Relaxed structures from a DFT study of an O vacancy near the interface of amorphous HfO2 on amorphous InGaZnO4

They can include metastable forms and reference structures, such as a clean host or a free molecule. Learned potentials proposed many of the starting structures, and made any amorphous part.

A reaction's end (Ga20HHf40In20O159Zn20, charge +1), relaxed in r2SCAN:
260
Lattice="11 0 0 0 11 0 0 0 26.3517" pbc="T T T"
O 7.996 1.082 0.058
O 6.162 8.409 0.112
In 1.788 9.309 0.327
O 5.207 0.128 0.494
O 4.468 5.735 0.451
Ga 0.894 4.361 0.733
O 3.532 8.28 0.704
O 10.332 5.553 0.776
In 9.622 2.19 0.986
Zn 5.27 2.077 1.065
O 0.304 7.911 1.125
O 7.655 9.851 1.53
O 7.215 5.492 1.708
Zn 7.023 7.558 1.681
In 4.899 9.639 1.9
In 9.725 9.601 1.912
O 0.769 10.303 1.863
In 1.891 1.074 1.96
O 0.731 2.863 1.973
O 1.87 5.409 1.973
Zn 7.333 0.662 2.132
O 3.666 2.202 2.205
Ga 9.04 5.549 2.214
In 3.703 6.614 2.28
O 8.861 7.519 2.264
O 6.686 2.483 2.351
Ga 0.74 6.821 2.555
O 9.322 0.834 2.656
O 9.248 3.696 2.658
O 5.399 7.813 2.821
O 3.216 10.493 2.849
Zn 3.012 3.802 2.988
Zn 6.258 4.267 2.988
O 2.067 7.895 3.151
O 5.868 10.935 3.424
O 4.539 4.956 3.477
O 10.479 5.971 3.614
Ga 1.627 9.669 3.637
Zn 4.235 0.985 3.754
In 0.125 3.884 3.82
Zn 8.194 2.541 3.957
O 10.395 9.316 3.958
O 1.216 0.682 4.097
O 7.652 6.081 4.516
In 9.14 7.654 4.545
In 10.187 0.416 4.641
O 2.004 4.096 4.611
In 5.785 7.3 4.832
Ga 6.837 10.468 4.9
O 6.744 3.387 5.008
O 3.67 6.885 5.014
O 7.322 8.745 4.985
O 8.155 0.786 5.247
O 10.15 2.717 5.211
O 3.707 1.82 5.388
O 2.085 9.523 5.477
In 3.662 4.871 5.64
Ga 7.255 4.916 5.888
In 2 0.726 6.118
Zn 5.384 2.281 6.075
Ga 2.995 8.091 6.187
O 5.957 0.174 6.374
O 5.644 5.701 6.382
O 9.911 7.605 6.503
O 10.96 10.83 6.53
O 4.755 8.57 6.765
Zn 0.364 8.896 6.816
Ga 10.569 3.183 6.963
Ga 7.695 1.078 7.125
O 8.311 5.002 7.388
O 0.042 4.884 7.472
O 1.801 7.573 7.475
Ga 4.85 10.246 7.531
O 0.938 2.042 7.627
Ga 9.72 6.207 7.642
O 6.39 2.349 7.714
O 3.225 4.606 7.676
O 9.138 2.281 7.789
Zn 5.572 7.071 7.784
O 3.124 10.879 7.761
Zn 1.696 5.745 8.129
O 8.434 10.694 8.102
In 10.356 0.534 8.466
O 7.205 7.37 8.773
In 7.678 3.608 8.891
O 0.521 9.679 8.901
Zn 2.025 2.49 9.103
O 5.703 10.505 9.134
O 4.513 6.578 9.332
In 7.543 9.304 9.345
Ga 2.309 10.148 9.269
Ga 4.145 4.667 9.356
O 10.188 6.791 9.392
Zn 5.454 1.529 9.491
O 3.877 2.797 9.621
O 3.568 9.023 9.984
O 6.025 4.555 10.145
Ga 10.842 8.429 10.097
O 2.41 5.574 10.191
O 2.017 0.618 10.327
O 7.173 2.073 10.261
O 8.975 4.147 10.441
O 10.039 1.118 10.493
In 6.284 6.67 10.595
Ga 3.139 7.287 10.604
O 9.231 9.12 10.704
O 1.32 3.093 10.882
Ga 9.521 5.845 10.857
Ga 4.848 9.992 11.047
O 1.341 8.027 11.124
O 6.383 8.843 11.213
O 4.947 0.807 11.343
In 8.137 0.657 11.394
Zn 0.576 0.354 11.588
In 3.26 1.961 11.608
In 10.334 3.046 11.569
Zn 6.689 3.389 11.759
Ga 1.768 4.723 11.781
O 8.066 6.517 11.765
O 10.913 5.248 11.894
O 4.547 6.738 12.029
O 3.467 3.992 12.236
In 8.49 8.48 12.646
O 4.049 9.496 12.681
O 0.167 9.937 12.741
O 7.375 1.978 12.916
Ga 0.949 8.284 12.983
O 10.551 1.595 13.06
Ga 4.508 5.19 13.068
O 8.134 10.498 13.114
Zn 5.386 8.252 13.222
O 2.355 1.124 13.301
O 1.94 6.522 13.291
O 6.192 4.484 13.388
O 10.29 7.466 13.402
O 1.038 3.891 13.606
Zn 7.627 5.902 13.819
Zn 9.944 10.835 13.918
O 9.198 4.692 13.995
Zn 3.057 10.397 13.972
Hf 10.995 5.666 14.089
O 7.069 7.795 14.066
Hf 1.01 2.092 14.415
Hf 7.035 1.096 14.631
O 1.757 8.711 14.705
O 4.187 5.24 14.923
Hf 2.896 6.972 15.119
O 4.603 7.982 15.078
O 5.187 2.007 15.394
O 8.581 0.14 15.528
O 0.414 0.227 15.516
O 5.922 10.534 15.486
O 7.548 2.806 15.619
H 2.244 3.961 15.587
Hf 5.744 3.977 15.595
O 10.351 2.597 15.655
O 1.523 5.619 15.7
O 7.207 5.421 15.84
O 2.261 3.036 15.941
O 2.996 10.801 15.856
Hf 9.077 4.162 16.022
O 10.116 5.925 15.995
Hf 5.999 8.636 16.28
Hf 9.865 0.958 16.691
Hf 1.34 9.684 16.655
Hf 4.614 0.511 16.768
O 7.78 7.915 16.884
O 2.455 7.756 17.062
O 10.848 8.185 17.147
Hf 0.586 6.292 17.378
O 0.092 4.083 17.569
O 5.647 4.265 17.637
O 4.946 9.672 17.744
Hf 7.085 6.103 17.786
O 5.351 7.197 17.751
Hf 1.927 3.298 17.94
O 8.489 4.544 17.932
O 10.611 10.508 17.914
O 6.064 1.15 18.156
O 3.603 1.99 18.22
Hf 9.157 8.704 18.22
O 2.406 10.209 18.277
O 9.385 1.907 18.394
O 2.246 5.208 18.475
O 8.149 10.389 18.715
Hf 3.625 8.282 18.777
O 1.098 1.786 18.89
Hf 5.37 2.861 19.106
O 8.213 7.089 19.191
Hf 9.987 3.741 19.259
O 10.722 6.028 19.276
O 1.657 7.893 19.638
Hf 9.974 0.43 19.742
Hf 2.733 0.595 19.763
Hf 6.712 0.308 19.971
O 10.004 8.815 20.07
O 7.048 2.43 20.228
O 3.895 6.725 20.158
Hf 1.671 5.939 20.326
O 4.752 1.179 20.421
O 8.711 4.698 20.444
O 3.587 9.693 20.418
O 0.736 4.059 20.546
O 4.57 3.85 20.679
O 0.809 10.964 20.656
O 9.961 2.23 20.82
Hf 9.369 6.578 20.865
O 8.442 0.196 21.082
Hf 0.745 8.99 21.146
O 2.495 1.982 21.353
O 6.236 9.902 21.446
Hf 7.714 3.587 21.844
Hf 4.555 5.657 21.791
O 0.248 6.956 21.752
Hf 0.64 2.433 21.886
O 8.111 7.758 21.888
O 6.544 5.236 22.089
O 2.489 5.767 22.154
Hf 4.292 2.284 22.343
Hf 4.344 9.308 22.295
O 2.267 8.642 22.513
Hf 8.113 9.704 22.465
O 10.237 9.471 22.639
O 8.941 5.422 22.786
O 5.143 7.419 22.79
O 4.178 0.223 22.858
O 6.289 2.459 22.887
O 4.184 4.202 23.233
O 0.682 0.879 23.436
O 8.808 2.857 23.389
O 0.54 3.495 23.531
Hf 7.305 6.691 23.486
Hf 1.6 6.977 23.526
O 8.619 0.011 24.061
O 7.259 8.723 24.087
O 3.347 2.07 24.303
Hf 10.525 10.451 24.438
Hf 9.729 4.452 24.456
O 4.083 9.259 24.518
O 6.2 0.347 24.613
O 0.141 6.059 24.596
Hf 7.355 2.059 24.686
O 3.067 6.358 24.697
O 5.9 5.883 24.801
O 0.726 8.647 24.912
Hf 4.196 0.241 24.959
Hf 1.28 2.055 25.017
O 8.564 6.365 25.132
Hf 4.033 4.375 25.23
Hf 4.66 7.466 25.435
O 5.602 3.099 25.749
O 8.231 3.701 25.673
Hf 7.366 10.04 25.796
O 10.897 0.793 25.941
O 10.79 3.302 25.907
Hf 10.2 7.299 25.892
O 9.375 9.25 25.925
O 2.302 3.719 26.016
O 2.443 0.375 26.128
Zn 6.827 4.912 26.28

A reaction's end (Ga20HHf40In20O159Zn20, charge +1), relaxed in r2SCAN:
260
Lattice="11 0 0 0 11 0 0 0 26.3517" pbc="T T T"
O 7.924 1.015 0.058
O 6.107 8.363 0.086
In 1.761 9.28 0.265
O 4.433 5.691 0.444
O 5.212 0.068 0.473
Ga 0.894 4.324 0.725
O 3.491 8.249 0.68
In 9.568 2.144 0.912
O 10.379 5.56 0.869
Zn 5.273 2.006 1.022
O 0.243 7.931 1.125
O 7.643 9.762 1.528
Zn 7.016 7.494 1.603
O 7.213 5.415 1.693
In 4.876 9.566 1.845
O 0.773 10.279 1.85
In 1.907 1.034 1.92
In 9.721 9.558 1.865
O 0.775 2.837 1.992
O 1.872 5.37 1.972
Zn 7.307 0.584 2.081
O 3.684 2.15 2.196
Ga 9.025 5.497 2.245
In 3.676 6.594 2.222
O 8.825 7.45 2.295
O 6.66 2.411 2.376
Ga 0.693 6.766 2.496
O 9.298 0.809 2.626
O 9.243 3.642 2.658
O 5.402 7.745 2.78
O 3.224 10.445 2.838
Zn 2.971 3.764 2.905
Zn 6.216 4.207 2.912
O 2.021 7.832 3.137
O 5.868 10.86 3.407
O 4.526 4.888 3.458
O 10.484 5.923 3.637
Ga 1.63 9.62 3.584
Zn 4.255 0.939 3.724
In 0.124 3.837 3.802
Zn 8.148 2.472 3.891
O 10.37 9.291 3.927
O 1.231 0.646 4.082
O 7.694 6.006 4.539
In 9.152 7.614 4.52
In 10.197 0.387 4.584
O 2.015 4.033 4.582
In 5.832 7.221 4.761
O 3.72 6.865 4.943
Ga 6.847 10.41 4.872
O 6.762 3.311 5.047
O 7.327 8.686 4.989
O 8.169 0.729 5.223
O 10.194 2.651 5.204
O 3.746 1.76 5.381
O 2.087 9.474 5.434
In 3.679 4.847 5.535
Ga 7.275 4.843 5.91
In 2.022 0.67 6.078
Zn 5.408 2.216 6.096
Ga 3.031 8.056 6.117
O 5.975 0.136 6.348
O 5.657 5.652 6.329
O 9.935 7.543 6.474
O 10.968 10.758 6.469
O 4.768 8.543 6.728
Zn 0.411 8.819 6.757
Ga 10.619 3.091 6.95
Ga 7.707 1.037 7.091
O 0.063 4.805 7.426
O 8.328 4.935 7.424
O 1.841 7.466 7.373
O 3.294 4.512 7.548
Ga 4.863 10.211 7.504
O 0.989 1.958 7.598
Ga 9.752 6.14 7.599
O 6.436 2.304 7.737
Zn 5.572 7.031 7.716
O 3.126 10.799 7.715
O 9.166 2.215 7.766
Zn 1.746 5.641 8.023
O 8.422 10.627 8.041
In 10.376 0.407 8.381
O 7.196 7.339 8.69
O 0.582 9.57 8.823
In 7.795 3.507 8.956
O 5.707 10.502 9.097
Zn 2.003 2.311 9.168
Ga 4.208 4.587 9.216
O 4.494 6.496 9.231
O 10.223 6.718 9.343
In 7.521 9.266 9.285
Ga 2.346 10.073 9.255
Zn 5.46 1.48 9.502
O 3.894 2.765 9.616
O 6.074 4.525 10.02
O 2.367 5.48 10.032
O 3.613 8.976 9.99
Ga 10.864 8.387 10.064
O 2.146 0.538 10.303
O 10.119 0.935 10.333
O 7.164 2.011 10.326
In 6.286 6.647 10.53
Ga 3.124 7.214 10.492
O 9.008 4.004 10.648
O 9.238 9.084 10.609
Ga 9.585 5.741 10.788
O 1.271 2.843 10.925
O 1.362 7.945 11.058
O 6.407 8.789 11.088
Ga 4.882 9.938 11.094
O 4.986 0.774 11.371
In 8.409 0.757 11.373
Zn 0.632 0.643 11.542
Ga 1.62 4.532 11.487
O 8.128 6.481 11.623
In 3.307 1.944 11.653
Zn 6.7 3.352 11.728
O 10.98 5.329 11.929
O 4.487 6.81 11.865
O 3.276 4.026 12.258
In 9.856 3.329 12.546
In 8.518 8.48 12.53
O 0.223 9.964 12.526
O 4.169 9.518 12.784
Ga 4.344 5.315 12.883
Ga 1.023 8.363 12.937
O 7.775 10.507 12.877
O 7.879 2.233 12.976
O 10.628 1.501 13.071
O 6.081 4.556 13.146
O 2.434 1.116 13.36
O 1.976 6.746 13.427
O 10.329 7.565 13.396
Zn 5.46 8.326 13.43
Zn 7.643 5.858 13.648
O 0.832 3.906 13.735
O 7.149 7.676 13.856
O 9.197 4.736 14
Zn 10.284 10.706 13.962
Hf 0.187 5.821 14.148
Zn 3.219 10.453 14.139
Hf 7.203 0.817 14.398
Hf 1.164 2.112 14.552
O 4.224 5.573 14.734
O 1.823 8.93 14.728
Hf 2.985 7.249 15.236
O 8.778 10.858 15.219
Hf 5.565 4.191 15.291
O 4.713 8.317 15.31
O 0.463 0.319 15.538
O 10.35 2.623 15.618
O 5.9 10.945 15.66
O 1.627 5.807 15.766
O 7.147 5.182 15.915
O 7.812 2.203 16.032
O 2.483 2.592 15.988
O 10.17 5.995 15.972
Hf 9.198 4.257 16.13
O 3.183 10.864 16.061
Hf 9.706 1 16.594
Hf 4.455 1.339 16.556
Hf 1.351 9.804 16.733
H 7.223 2.031 16.816
Hf 5.887 9.039 16.772
O 7.622 8.117 16.872
O 4.891 3.526 16.97
O 2.469 7.894 17.145
O 10.869 8.249 17.129
Hf 0.669 6.404 17.444
O 0.094 4.181 17.491
Hf 1.973 3.362 17.772
O 5.226 7.399 17.829
O 10.553 10.607 17.821
O 8.534 4.615 17.943
Hf 7.002 6.157 17.939
O 5.952 1.387 17.99
Hf 9.143 8.777 18.13
O 9.347 1.95 18.33
O 3.478 2.043 18.383
O 2.275 10.242 18.406
O 5.153 9.871 18.529
O 8.057 10.468 18.453
O 2.233 5.235 18.599
O 1.028 2.082 18.93
Hf 3.6 8.438 19.008
Hf 5.303 3.101 19.116
O 5.99 4.984 19.089
Hf 10.018 3.714 19.248
O 8.253 7.176 19.154
O 10.659 6.018 19.276
Hf 9.768 0.399 19.69
O 1.671 7.781 19.69
Hf 6.378 0.193 19.768
Hf 2.614 0.743 19.794
O 10.03 9.04 19.956
O 6.915 2.397 20.169
O 4.654 1.2 20.424
Hf 1.444 5.813 20.416
O 8.729 4.669 20.473
O 4.264 7.39 20.589
O 3.118 9.839 20.631
O 0.613 0.137 20.679
O 9.769 2.18 20.788
O 4.327 3.828 20.78
O 0.514 4.06 20.762
O 8.174 0.092 20.904
Hf 9.298 6.555 20.897
Hf 0.807 9.092 21.08
O 2.372 1.994 21.445
O 6.047 9.834 21.438
Hf 7.627 3.484 21.709
Hf 4.614 5.673 21.74
O 0.166 7.008 21.736
O 7.999 7.755 21.837
Hf 0.469 2.249 21.885
O 6.55 5.198 22.113
O 2.526 5.873 22.084
Hf 4.213 2.296 22.345
Hf 4.236 9.208 22.293
Hf 7.979 9.702 22.389
O 2.127 8.649 22.612
O 10.14 9.508 22.577
O 8.962 5.528 22.827
O 4.094 0.183 22.855
O 6.229 2.419 22.886
O 5.107 7.34 23.091
O 8.765 2.84 23.272
O 4.176 4.249 23.252
O 0.652 0.794 23.459
O 0.46 3.379 23.54
Hf 7.283 6.665 23.527
Hf 1.542 6.957 23.524
O 8.555 0.057 24.005
O 7.295 8.7 24.087
O 3.322 2.076 24.316
Hf 9.723 4.371 24.364
Hf 10.443 10.397 24.39
O 4.01 9.229 24.517
O 6.16 0.277 24.573
Hf 7.359 1.956 24.589
O 0.095 5.996 24.604
O 2.973 6.327 24.737
O 5.922 5.779 24.85
Hf 4.162 0.208 24.904
O 0.644 8.593 24.903
Hf 1.245 2.025 25.017
Hf 4.041 4.308 25.233
O 8.508 6.304 25.223
Hf 4.629 7.385 25.338
O 8.27 3.569 25.627
O 5.605 3.036 25.75
Hf 7.308 9.986 25.783
O 10.828 0.773 25.925
O 10.78 3.303 25.93
Hf 10.159 7.24 25.888
O 9.328 9.219 25.908
O 2.294 3.657 26.032
O 2.41 0.349 26.12
Zn 6.896 4.814 26.245

A reaction's end (Ga20HHf40In20O159Zn20, charge +1), relaxed in r2SCAN:
260
Lattice="11 0 0 0 11 0 0 0 26.3517" pbc="T T T"
O 7.89 1.059 0.059
O 6.059 8.412 0.116
In 1.733 9.325 0.24
O 5.196 0.092 0.467
O 4.373 5.719 0.45
Ga 0.866 4.348 0.721
O 3.442 8.274 0.678
In 9.549 2.164 0.903
O 10.38 5.606 0.881
Zn 5.237 2.032 0.999
O 0.223 7.968 1.123
O 7.639 9.79 1.538
Zn 6.982 7.502 1.596
O 7.185 5.434 1.688
In 4.85 9.57 1.821
O 0.744 10.303 1.85
In 1.885 1.047 1.907
In 9.702 9.564 1.863
O 0.747 2.842 1.979
O 1.842 5.366 1.999
Zn 7.272 0.606 2.065
O 3.659 2.156 2.193
Ga 8.998 5.521 2.231
In 3.641 6.605 2.226
O 6.631 2.426 2.346
O 8.794 7.465 2.297
Ga 0.658 6.778 2.478
O 9.232 3.674 2.638
O 9.261 0.872 2.658
O 5.367 7.752 2.79
O 3.205 10.447 2.825
Zn 2.951 3.777 2.889
Zn 6.204 4.21 2.897
O 1.992 7.83 3.14
O 5.85 10.861 3.393
O 4.516 4.87 3.46
O 10.464 5.939 3.643
Ga 1.621 9.62 3.576
Zn 4.233 0.938 3.704
Zn 8.162 2.444 3.833
In 0.109 3.854 3.785
O 10.342 9.293 3.928
O 1.235 0.614 4.097
O 7.675 5.989 4.511
In 9.134 7.605 4.516
In 10.202 0.378 4.595
O 1.998 3.989 4.587
In 5.799 7.182 4.754
Ga 6.844 10.37 4.829
O 3.683 6.799 4.94
O 6.786 3.264 5.008
O 7.303 8.646 4.992
O 8.176 0.662 5.224
O 10.208 2.631 5.183
O 3.748 1.73 5.386
O 2.079 9.427 5.438
In 3.671 4.779 5.536
Ga 7.279 4.805 5.86
Zn 5.446 2.15 6.033
In 2.04 0.613 6.086
Ga 3.004 7.99 6.112
O 5.978 0.065 6.322
O 5.655 5.586 6.312
O 9.932 7.512 6.475
O 10.974 10.73 6.494
O 4.763 8.442 6.712
Zn 0.405 8.792 6.755
Ga 10.661 3.039 6.922
Ga 7.736 0.942 7.072
O 0.089 4.75 7.432
O 8.361 4.883 7.356
O 1.833 7.417 7.396
Ga 4.881 10.117 7.461
O 1.019 1.91 7.597
O 3.304 4.46 7.562
Ga 9.782 6.086 7.574
O 9.215 2.143 7.738
O 6.468 2.229 7.67
Zn 5.564 6.938 7.72
O 3.151 10.713 7.714
Zn 1.766 5.587 8.053
O 8.466 10.57 8.064
In 10.409 0.372 8.428
O 7.205 7.236 8.687
In 7.831 3.434 8.837
O 0.606 9.516 8.841
O 5.748 10.37 9.043
Zn 2.037 2.237 9.159
Ga 4.219 4.494 9.232
In 7.562 9.163 9.242
O 4.522 6.402 9.258
O 10.224 6.644 9.339
Ga 2.389 9.97 9.254
Zn 5.512 1.357 9.423
O 3.943 2.647 9.564
O 6.134 4.446 9.966
O 3.649 8.866 10.001
O 2.394 5.368 10.068
Ga 10.904 8.299 10.057
O 7.23 1.884 10.176
O 2.186 0.438 10.301
O 10.114 0.892 10.4
In 6.329 6.567 10.541
Ga 3.159 7.102 10.517
O 8.939 3.941 10.622
O 9.276 8.999 10.594
Ga 9.592 5.665 10.787
O 1.271 2.716 10.912
O 1.398 7.85 11.057
O 6.499 8.731 11.094
Ga 4.932 9.81 11.094
O 5.094 0.637 11.303
In 8.325 0.606 11.324
Zn 0.66 0.584 11.549
Zn 6.955 3.358 11.516
Ga 1.657 4.377 11.545
In 3.413 1.793 11.571
O 8.146 6.368 11.677
O 10.987 5.187 11.883
O 4.564 6.666 11.885
O 3.396 3.877 12.123
In 9.925 3.184 12.443
In 8.586 8.437 12.532
O 0.307 9.911 12.541
O 7.963 2.155 12.834
O 4.231 9.37 12.773
Ga 4.294 5.189 12.911
Ga 1.079 8.288 12.936
O 8.067 10.477 13.006
O 5.977 4.17 13.115
O 10.821 1.511 13.216
O 2.689 1.01 13.35
O 10.399 7.449 13.342
O 2.051 6.676 13.442
H 5.797 3.246 13.479
Zn 5.521 8.203 13.473
O 1.154 3.89 13.591
Zn 7.946 5.87 13.805
O 7.237 7.622 13.86
O 9.431 4.564 13.979
Zn 10.401 10.668 13.992
Hf 0.257 5.699 14.129
Zn 3.337 10.316 14.161
Hf 1.463 2.117 14.475
Hf 7.533 0.896 14.567
O 4.279 5.558 14.716
O 1.852 8.86 14.737
Hf 2.988 7.19 15.288
O 4.727 8.255 15.325
O 9.039 10.832 15.371
O 0.711 0.322 15.536
O 7.337 5.091 15.535
Hf 5.588 4.295 15.553
O 8.465 2.312 15.681
O 6.091 10.994 15.684
O 1.651 5.688 15.824
O 2.905 2.66 15.861
O 0.118 2.794 15.945
O 10.184 6 15.888
O 3.394 10.741 16.067
Hf 9.191 4.238 16.191
Hf 10.028 1.164 16.582
Hf 4.507 1.305 16.563
Hf 1.314 9.74 16.741
Hf 5.833 9.106 16.782
O 7.514 8.134 16.924
O 10.798 8.274 17.123
O 2.407 7.883 17.151
O 5.361 4.361 17.437
Hf 0.571 6.418 17.44
Hf 1.753 3.369 17.499
O 10.866 4.357 17.649
O 10.49 10.62 17.833
O 8.27 4.688 17.909
O 5.106 7.47 17.918
O 5.839 1.518 18.05
Hf 9.047 8.81 18.142
O 9.335 2.031 18.279
O 3.461 2.319 18.289
Hf 6.728 6.177 18.265
O 2.256 10.298 18.359
O 2.088 5.173 18.549
O 5.113 9.968 18.53
O 7.966 10.467 18.554
O 1.017 1.988 18.659
Hf 3.537 8.544 19.042
Hf 5.203 3.231 19.218
O 8.11 7.263 19.228
Hf 9.807 3.828 19.311
O 10.57 6.159 19.313
Hf 9.668 0.469 19.651
Hf 2.553 0.872 19.706
O 1.66 7.81 19.702
Hf 6.317 0.281 19.771
O 5.818 5.35 19.774
O 9.979 8.985 19.976
O 6.849 2.541 20.188
O 4.562 1.31 20.387
Hf 1.379 5.807 20.38
O 8.58 4.829 20.501
O 0.507 0.206 20.622
O 3.002 9.964 20.624
O 0.404 4.074 20.716
O 4.258 7.631 20.673
O 9.679 2.252 20.757
O 4.144 3.855 20.822
O 8.118 0.195 20.933
Hf 9.26 6.713 20.931
Hf 0.775 9.159 21.062
O 2.263 2.029 21.398
O 5.989 9.948 21.445
Hf 4.661 5.751 21.636
Hf 7.552 3.578 21.771
O 0.156 7.047 21.756
Hf 0.371 2.273 21.885
O 7.91 7.84 21.878
O 2.539 5.954 21.993
O 6.503 5.216 22.32
Hf 4.179 9.247 22.272
Hf 4.123 2.358 22.35
Hf 7.901 9.794 22.404
O 2.082 8.71 22.606
O 10.082 9.564 22.57
O 4.031 0.244 22.848
O 8.95 5.618 22.842
O 6.166 2.448 22.884
O 5.085 7.4 23.102
O 4.143 4.309 23.236
O 8.732 2.894 23.268
O 0.599 0.836 23.449
O 0.418 3.424 23.525
Hf 1.53 6.985 23.468
Hf 7.249 6.733 23.578
O 8.519 0.124 24.013
O 7.251 8.777 24.12
O 3.261 2.131 24.31
Hf 9.689 4.435 24.362
Hf 10.401 10.43 24.382
O 3.962 9.279 24.516
O 6.124 0.319 24.566
Hf 7.319 1.999 24.584
O 0.092 6.035 24.598
O 2.947 6.356 24.713
Hf 4.126 0.253 24.881
O 5.893 5.86 24.905
O 0.615 8.638 24.887
Hf 1.2 2.072 25.006
Hf 3.993 4.361 25.203
O 8.499 6.353 25.248
Hf 4.579 7.43 25.333
O 8.229 3.618 25.612
O 5.564 3.077 25.738
Hf 7.269 10.034 25.795
O 10.799 0.809 25.924
O 10.738 3.346 25.923
Hf 10.157 7.286 25.873
O 9.302 9.258 25.905
O 2.253 3.697 26.019
O 2.381 0.392 26.116
Zn 6.834 4.819 26.253
